Relaxed structures from a DFT study of Ru(cymene)(tmm) adsorbed on Ru(0001)

They can include metastable forms and reference structures, such as a clean host or a free molecule. Learned potentials proposed many of the starting structures, and made any amorphous part.

A slab (C14H20Ru101), relaxed in rev-vdW-DF2 with the first 50 atoms held:
135
Lattice="13.5531 0 0 -6.7765 11.7373 0 0 0 27.5" pbc="T T F"
Ru 0 1.565 6
Ru 2.711 1.565 6
Ru 5.421 1.565 6
Ru 8.132 1.565 6
Ru 10.842 1.565 6
Ru -1.355 3.912 6
Ru 1.355 3.912 6
Ru 4.066 3.912 6
Ru 6.777 3.912 6
Ru 9.487 3.912 6
Ru -2.711 6.26 6
Ru 0 6.26 6
Ru 2.711 6.26 6
Ru 5.421 6.26 6
Ru 8.132 6.26 6
Ru -4.066 8.607 6
Ru -1.355 8.607 6
Ru 1.355 8.607 6
Ru 4.066 8.607 6
Ru 6.776 8.607 6
Ru -5.421 10.955 6
Ru -2.711 10.955 6
Ru 0 10.955 6
Ru 2.711 10.955 6
Ru 5.421 10.955 6
Ru 1.355 0.782 8.138
Ru 4.066 0.782 8.138
Ru 6.777 0.782 8.138
Ru 9.487 0.782 8.138
Ru 12.198 0.782 8.138
Ru 0 3.13 8.138
Ru 2.711 3.13 8.138
Ru 5.421 3.13 8.138
Ru 8.132 3.13 8.138
Ru 10.843 3.13 8.138
Ru -1.355 5.477 8.138
Ru 1.355 5.477 8.138
Ru 4.066 5.477 8.138
Ru 6.777 5.477 8.138
Ru 9.487 5.477 8.138
Ru -2.711 7.825 8.138
Ru 0 7.825 8.138
Ru 2.711 7.825 8.138
Ru 5.421 7.825 8.138
Ru 8.132 7.825 8.138
Ru -4.066 10.172 8.138
Ru -1.355 10.172 8.138
Ru 1.355 10.172 8.138
Ru 4.066 10.172 8.138
Ru 6.777 10.172 8.138
Ru 0.002 1.564 10.263
Ru 2.708 1.563 10.273
Ru 5.417 1.568 10.269
Ru 8.131 1.567 10.279
Ru 10.838 1.569 10.28
Ru -1.36 3.914 10.279
Ru 1.354 3.911 10.279
Ru 4.065 3.912 10.271
Ru 6.777 3.904 10.283
Ru 9.482 3.915 10.273
Ru -2.713 6.259 10.28
Ru -0.002 6.261 10.282
Ru 2.709 6.261 10.273
Ru 5.415 6.264 10.277
Ru 8.14 6.264 10.283
Ru -4.07 8.61 10.269
Ru -1.357 8.609 10.275
Ru 1.355 8.607 10.27
Ru 4.065 8.608 10.273
Ru 6.776 8.609 10.271
Ru -5.42 10.958 10.272
Ru -2.712 10.956 10.274
Ru -0.003 10.955 10.275
Ru 2.709 10.956 10.281
Ru 5.422 10.957 10.28
Ru 9.483 0.722 12.339
Ru 1.363 0.778 12.339
Ru 4.065 0.783 12.343
Ru 6.752 0.759 12.334
Ru 12.217 0.751 12.329
Ru 0.039 3.129 12.327
Ru 2.714 3.131 12.342
Ru 5.386 3.111 12.332
Ru -1.304 5.508 12.339
Ru 1.359 5.475 12.342
Ru 4.047 5.478 12.334
Ru 6.738 5.5 12.327
Ru -0.004 7.826 12.341
Ru 2.712 7.824 12.338
Ru 5.41 7.841 12.334
Ru -2.702 7.857 12.334
Ru 8.132 7.865 12.331
Ru -4.067 10.173 12.343
Ru -1.356 10.173 12.341
Ru 1.352 10.175 12.341
Ru 4.069 10.17 12.342
Ru 6.778 10.169 12.342
Ru 8.105 3.109 12.386
Ru 10.859 3.122 12.384
Ru 9.493 5.51 12.384
H 6.499 5.684 14.208
H 12.089 1.315 14.727
C 9.536 2.442 14.658
C 10.839 3.094 14.653
C 8.27 3.174 14.681
C 10.797 4.55 14.654
C 9.552 5.318 14.681
H 9.501 1.356 14.813
H -0.556 2.856 14.752
H -1.817 5.095 14.812
C 8.289 4.618 14.91
H 7.388 2.605 14.973
H 9.637 6.365 14.973
C 12.081 2.353 15.115
C 7.013 5.381 15.194
H 7.836 7.412 15.23
H 5.62 3.69 15.267
C 5.925 4.555 15.878
C 7.233 6.738 15.861
H 5.029 5.177 16.012
H 6.262 7.232 16.009
H 12.153 2.293 16.213
Ru 9.609 3.829 16.461
H 7.727 6.625 16.836
H 6.258 4.197 16.862
H 10.671 1.734 17.962
C 9.757 2.331 18.016
H -1.6 3.89 17.965
C 10.993 4.409 18.02
H 8.838 1.766 18.181
H -2.502 5.486 18.192
C 8.603 4.421 18.31
C 9.832 3.692 18.475
H 7.661 3.907 18.51
H 8.602 5.494 18.511

A slab (C14H20Ru101), relaxed in rev-vdW-DF2 with the first 50 atoms held:
135
Lattice="13.5531 0 0 -6.7765 11.7373 0 0 0 27.5" pbc="T T F"
Ru 0 1.565 6
Ru 2.711 1.565 6
Ru 5.421 1.565 6
Ru 8.132 1.565 6
Ru 10.842 1.565 6
Ru -1.355 3.912 6
Ru 1.355 3.912 6
Ru 4.066 3.912 6
Ru 6.777 3.912 6
Ru 9.487 3.912 6
Ru -2.711 6.26 6
Ru 0 6.26 6
Ru 2.711 6.26 6
Ru 5.421 6.26 6
Ru 8.132 6.26 6
Ru -4.066 8.607 6
Ru -1.355 8.607 6
Ru 1.355 8.607 6
Ru 4.066 8.607 6
Ru 6.776 8.607 6
Ru -5.421 10.955 6
Ru -2.711 10.955 6
Ru 0 10.955 6
Ru 2.711 10.955 6
Ru 5.421 10.955 6
Ru 1.355 0.782 8.138
Ru 4.066 0.782 8.138
Ru 6.777 0.782 8.138
Ru 9.487 0.782 8.138
Ru 12.198 0.782 8.138
Ru 0 3.13 8.138
Ru 2.711 3.13 8.138
Ru 5.421 3.13 8.138
Ru 8.132 3.13 8.138
Ru 10.843 3.13 8.138
Ru -1.355 5.477 8.138
Ru 1.355 5.477 8.138
Ru 4.066 5.477 8.138
Ru 6.777 5.477 8.138
Ru 9.487 5.477 8.138
Ru -2.711 7.825 8.138
Ru 0 7.825 8.138
Ru 2.711 7.825 8.138
Ru 5.421 7.825 8.138
Ru 8.132 7.825 8.138
Ru -4.066 10.172 8.138
Ru -1.355 10.172 8.138
Ru 1.355 10.172 8.138
Ru 4.066 10.172 8.138
Ru 6.777 10.172 8.138
Ru 0.002 1.568 10.267
Ru 2.713 1.562 10.273
Ru 5.413 1.567 10.264
Ru 8.14 1.572 10.277
Ru 10.842 1.564 10.276
Ru -1.359 3.91 10.287
Ru 1.353 3.912 10.271
Ru 4.063 3.914 10.275
Ru 6.779 3.911 10.283
Ru 9.485 3.909 10.28
Ru -2.718 6.264 10.282
Ru 0.004 6.263 10.28
Ru 2.708 6.261 10.273
Ru 5.421 6.262 10.28
Ru 8.133 6.259 10.28
Ru -4.064 8.61 10.269
Ru -1.357 8.608 10.273
Ru 1.354 8.608 10.275
Ru 4.064 8.607 10.27
Ru 6.777 8.609 10.275
Ru -5.422 10.955 10.273
Ru -2.712 10.959 10.272
Ru -0.002 10.957 10.28
Ru 2.711 10.957 10.279
Ru 5.425 10.953 10.274
Ru 9.504 0.721 12.336
Ru 1.357 0.785 12.342
Ru 4.054 0.777 12.338
Ru 6.763 0.765 12.328
Ru 12.225 0.754 12.331
Ru 0.04 3.108 12.329
Ru 2.704 3.131 12.339
Ru 5.376 3.14 12.327
Ru -1.316 5.504 12.343
Ru 1.377 5.475 12.336
Ru 4.061 5.479 12.339
Ru 6.725 5.507 12.332
Ru 0.012 7.846 12.334
Ru 2.71 7.827 12.339
Ru 5.424 7.824 12.34
Ru -2.717 7.87 12.33
Ru 8.124 7.85 12.335
Ru -4.064 10.173 12.343
Ru -1.358 10.163 12.34
Ru 1.355 10.17 12.339
Ru 4.071 10.173 12.341
Ru 6.781 10.172 12.342
Ru 8.114 3.128 12.407
Ru 10.871 3.103 12.379
Ru 9.473 5.497 12.378
H 6.777 1.334 14.248
H -0.925 5.503 14.273
C 9.631 2.325 14.747
C 10.81 3.178 14.667
C 8.155 4.287 14.697
C 9.311 5.186 14.654
C 8.27 2.832 14.756
H 5.487 3.381 14.772
C 10.644 4.618 14.823
H 9.803 1.255 14.906
H 11.772 2.736 14.939
H 7.183 4.749 14.882
H 9.15 6.228 14.939
C -1.721 5.485 15.088
C 7.095 1.928 15.162
H -2.004 6.524 15.297
C 5.85 2.704 15.573
H 5.03 2.005 15.789
H 8.308 0.251 15.921
H -1.132 5.082 15.926
H 6.571 0.142 16.233
C 7.419 0.84 16.187
H 6.041 3.317 16.468
Ru 9.514 3.793 16.48
H 7.566 1.275 17.184
C 10.683 4.756 18.036
H -1.843 4.394 18.119
H -2.994 5.842 18.062
C 9.827 2.522 18.228
C 8.303 4.403 18.178
H 8.107 5.476 18.227
H 10.84 2.121 18.294
H 9.031 1.812 18.449
H 7.441 3.76 18.37
C 9.617 3.917 18.507

A slab (C14H20Ru101), relaxed in rev-vdW-DF2 with the first 50 atoms held:
135
Lattice="13.5531 0 0 -6.7765 11.7373 0 0 0 27.5" pbc="T T F"
Ru 0 1.565 6
Ru 2.711 1.565 6
Ru 5.421 1.565 6
Ru 8.132 1.565 6
Ru 10.842 1.565 6
Ru -1.355 3.912 6
Ru 1.355 3.912 6
Ru 4.066 3.912 6
Ru 6.777 3.912 6
Ru 9.487 3.912 6
Ru -2.711 6.26 6
Ru 0 6.26 6
Ru 2.711 6.26 6
Ru 5.421 6.26 6
Ru 8.132 6.26 6
Ru -4.066 8.607 6
Ru -1.355 8.607 6
Ru 1.355 8.607 6
Ru 4.066 8.607 6
Ru 6.776 8.607 6
Ru -5.421 10.955 6
Ru -2.711 10.955 6
Ru 0 10.955 6
Ru 2.711 10.955 6
Ru 5.421 10.955 6
Ru 1.355 0.782 8.138
Ru 4.066 0.782 8.138
Ru 6.777 0.782 8.138
Ru 9.487 0.782 8.138
Ru 12.198 0.782 8.138
Ru 0 3.13 8.138
Ru 2.711 3.13 8.138
Ru 5.421 3.13 8.138
Ru 8.132 3.13 8.138
Ru 10.843 3.13 8.138
Ru -1.355 5.477 8.138
Ru 1.355 5.477 8.138
Ru 4.066 5.477 8.138
Ru 6.777 5.477 8.138
Ru 9.487 5.477 8.138
Ru -2.711 7.825 8.138
Ru 0 7.825 8.138
Ru 2.711 7.825 8.138
Ru 5.421 7.825 8.138
Ru 8.132 7.825 8.138
Ru -4.066 10.172 8.138
Ru -1.355 10.172 8.138
Ru 1.355 10.172 8.138
Ru 4.066 10.172 8.138
Ru 6.777 10.172 8.138
Ru -0.002 1.565 10.277
Ru 2.707 1.567 10.281
Ru 5.422 1.57 10.279
Ru 8.133 1.567 10.283
Ru 10.842 1.564 10.278
Ru -1.357 3.913 10.27
Ru 1.355 3.914 10.277
Ru 4.065 3.914 10.27
Ru 6.775 3.913 10.271
Ru 9.485 3.912 10.277
Ru -2.712 6.261 10.277
Ru 0.001 6.261 10.277
Ru 2.71 6.261 10.272
Ru 5.42 6.265 10.274
Ru 8.131 6.26 10.271
Ru -4.068 8.609 10.27
Ru -1.356 8.605 10.282
Ru 1.355 8.608 10.27
Ru 4.069 8.606 10.275
Ru 6.772 8.605 10.274
Ru -5.423 10.955 10.27
Ru -2.715 10.953 10.277
Ru 0.002 10.954 10.281
Ru 2.71 10.955 10.27
Ru 5.42 10.955 10.272
Ru 1.327 0.786 12.334
Ru 9.514 0.785 12.336
Ru 12.199 0.776 12.345
Ru -0.001 3.13 12.341
Ru 10.843 3.13 12.341
Ru 2.693 3.153 12.334
Ru 5.421 3.186 12.327
Ru 8.146 3.152 12.336
Ru -1.355 5.478 12.341
Ru 1.361 5.48 12.344
Ru 4.067 5.475 12.343
Ru 6.777 5.476 12.343
Ru 9.482 5.48 12.343
Ru -2.723 7.801 12.335
Ru 0.012 7.801 12.335
Ru 2.708 7.826 12.343
Ru 5.42 7.826 12.345
Ru 8.134 7.826 12.343
Ru -4.117 10.147 12.327
Ru 1.404 10.144 12.327
Ru 4.064 10.174 12.344
Ru 6.779 10.172 12.344
Ru 4.046 0.796 12.364
Ru 6.8 0.795 12.376
Ru -1.356 10.148 12.367
C 5.422 0.002 14.355
C 4.187 0.74 14.717
C -1.38 10.306 14.734
H 7.605 0.146 14.843
H 3.224 0.226 14.778
C 6.668 0.698 14.75
H 4.198 1.829 14.8
H 6.693 1.786 14.836
H -0.45 9.74 14.822
H -2.325 9.758 14.783
H -4.479 10.201 16.155
Ru -1.409 11.725 16.437
H 7.509 10.42 16.956
C -4.964 10.323 17.135
H 2.043 0.71 17.301
H 8.558 1.06 17.637
H -4.809 9.398 17.712
H 1.915 11.026 17.769
C -4.447 11.553 17.884
H 3.898 2.05 17.992
H -2.574 9.46 17.954
C -2.94 11.604 18.03
C 4.496 1.142 18.094
H 6.374 2.229 18.145
H -0.093 9.636 18.116
C -2.122 10.445 18.075
C 6.725 0.069 18.191
C 8.222 0.181 18.205
C 5.903 1.245 18.178
C -0.696 10.543 18.163
H 8.588 0.289 19.238
H -6.192 11.716 19.179
C -5.098 11.668 19.273
H 2.017 0.832 19.805
H -4.845 10.793 19.891

A slab (C14H20Ru101), relaxed in rev-vdW-DF2 with the first 50 atoms held:
135
Lattice="13.5531 0 0 -6.7765 11.7373 0 0 0 27.5" pbc="T T F"
Ru 0 1.565 6
Ru 2.711 1.565 6
Ru 5.421 1.565 6
Ru 8.132 1.565 6
Ru 10.842 1.565 6
Ru -1.355 3.912 6
Ru 1.355 3.912 6
Ru 4.066 3.912 6
Ru 6.777 3.912 6
Ru 9.487 3.912 6
Ru -2.711 6.26 6
Ru 0 6.26 6
Ru 2.711 6.26 6
Ru 5.421 6.26 6
Ru 8.132 6.26 6
Ru -4.066 8.607 6
Ru -1.355 8.607 6
Ru 1.355 8.607 6
Ru 4.066 8.607 6
Ru 6.776 8.607 6
Ru -5.421 10.955 6
Ru -2.711 10.955 6
Ru 0 10.955 6
Ru 2.711 10.955 6
Ru 5.421 10.955 6
Ru 1.355 0.782 8.138
Ru 4.066 0.782 8.138
Ru 6.777 0.782 8.138
Ru 9.487 0.782 8.138
Ru 12.198 0.782 8.138
Ru 0 3.13 8.138
Ru 2.711 3.13 8.138
Ru 5.421 3.13 8.138
Ru 8.132 3.13 8.138
Ru 10.843 3.13 8.138
Ru -1.355 5.477 8.138
Ru 1.355 5.477 8.138
Ru 4.066 5.477 8.138
Ru 6.777 5.477 8.138
Ru 9.487 5.477 8.138
Ru -2.711 7.825 8.138
Ru 0 7.825 8.138
Ru 2.711 7.825 8.138
Ru 5.421 7.825 8.138
Ru 8.132 7.825 8.138
Ru -4.066 10.172 8.138
Ru -1.355 10.172 8.138
Ru 1.355 10.172 8.138
Ru 4.066 10.172 8.138
Ru 6.777 10.172 8.138
Ru -0.001 1.563 10.272
Ru 2.714 1.565 10.273
Ru 5.417 1.562 10.273
Ru 8.126 1.571 10.271
Ru 10.851 1.572 10.278
Ru -1.358 3.916 10.28
Ru 1.355 3.911 10.273
Ru 4.061 3.913 10.271
Ru 6.775 3.913 10.271
Ru 9.486 3.904 10.273
Ru -2.72 6.254 10.291
Ru -0.003 6.26 10.279
Ru 2.71 6.258 10.277
Ru 5.416 6.26 10.276
Ru 8.133 6.259 10.283
Ru -4.069 8.609 10.277
Ru -1.352 8.611 10.272
Ru 1.355 8.608 10.278
Ru 4.066 8.611 10.269
Ru 6.778 8.606 10.278
Ru -5.418 10.954 10.273
Ru -2.713 10.958 10.269
Ru -0.004 10.953 10.271
Ru 2.709 10.953 10.279
Ru 5.421 10.954 10.271
Ru 12.231 0.748 12.326
Ru 1.357 0.781 12.34
Ru 4.068 0.781 12.343
Ru 6.77 0.782 12.335
Ru 9.492 0.757 12.323
Ru 0.044 3.104 12.325
Ru 2.707 3.13 12.342
Ru 5.417 3.13 12.339
Ru 8.069 3.124 12.328
Ru 1.381 5.483 12.335
Ru 4.063 5.471 12.343
Ru 6.732 5.491 12.33
Ru 0.037 7.844 12.326
Ru 2.712 7.825 12.34
Ru 5.42 7.827 12.339
Ru 8.099 7.848 12.334
Ru -2.708 7.87 12.338
Ru -4.074 10.183 12.338
Ru -1.347 10.19 12.334
Ru 1.344 10.167 12.339
Ru 4.07 10.16 12.335
Ru 6.781 10.173 12.344
Ru 10.859 3.099 12.418
Ru -1.335 5.482 12.378
Ru 9.435 5.474 12.416
H 9.775 1.079 14.23
H -2.55 8.183 14.35
C 10.316 3.148 14.728
C -1.847 3.597 14.669
C 9.31 4.211 14.671
C -1.475 5.025 14.661
C 9.648 5.622 14.681
H -1.045 2.886 14.87
H 8.269 3.954 14.875
H -0.445 5.277 14.926
C -2.513 6.023 14.858
H 8.872 6.331 14.978
C -2.206 7.458 15.148
C 9.921 1.724 15.157
H 7.741 1.933 15.206
H 11.947 0.898 15.298
H -1.132 7.632 15.293
C 11.027 0.981 15.901
C 8.57 1.635 15.868
H -2.765 7.798 16.032
H 3.919 11.692 16.113
H 8.385 0.588 16.15
Ru 10.796 4.607 16.474
H 8.546 2.258 16.771
H 11.27 1.48 16.85
C -1.398 4.011 18.044
H -0.45 4.553 18.032
C -2.649 6.066 18.082
H -1.732 6.659 18.076
H -1.316 2.934 18.201
H -3.575 6.624 18.243
C 9.752 3.961 18.295
H 9.759 2.883 18.468
H 8.796 4.459 18.47
C -2.584 4.694 18.498
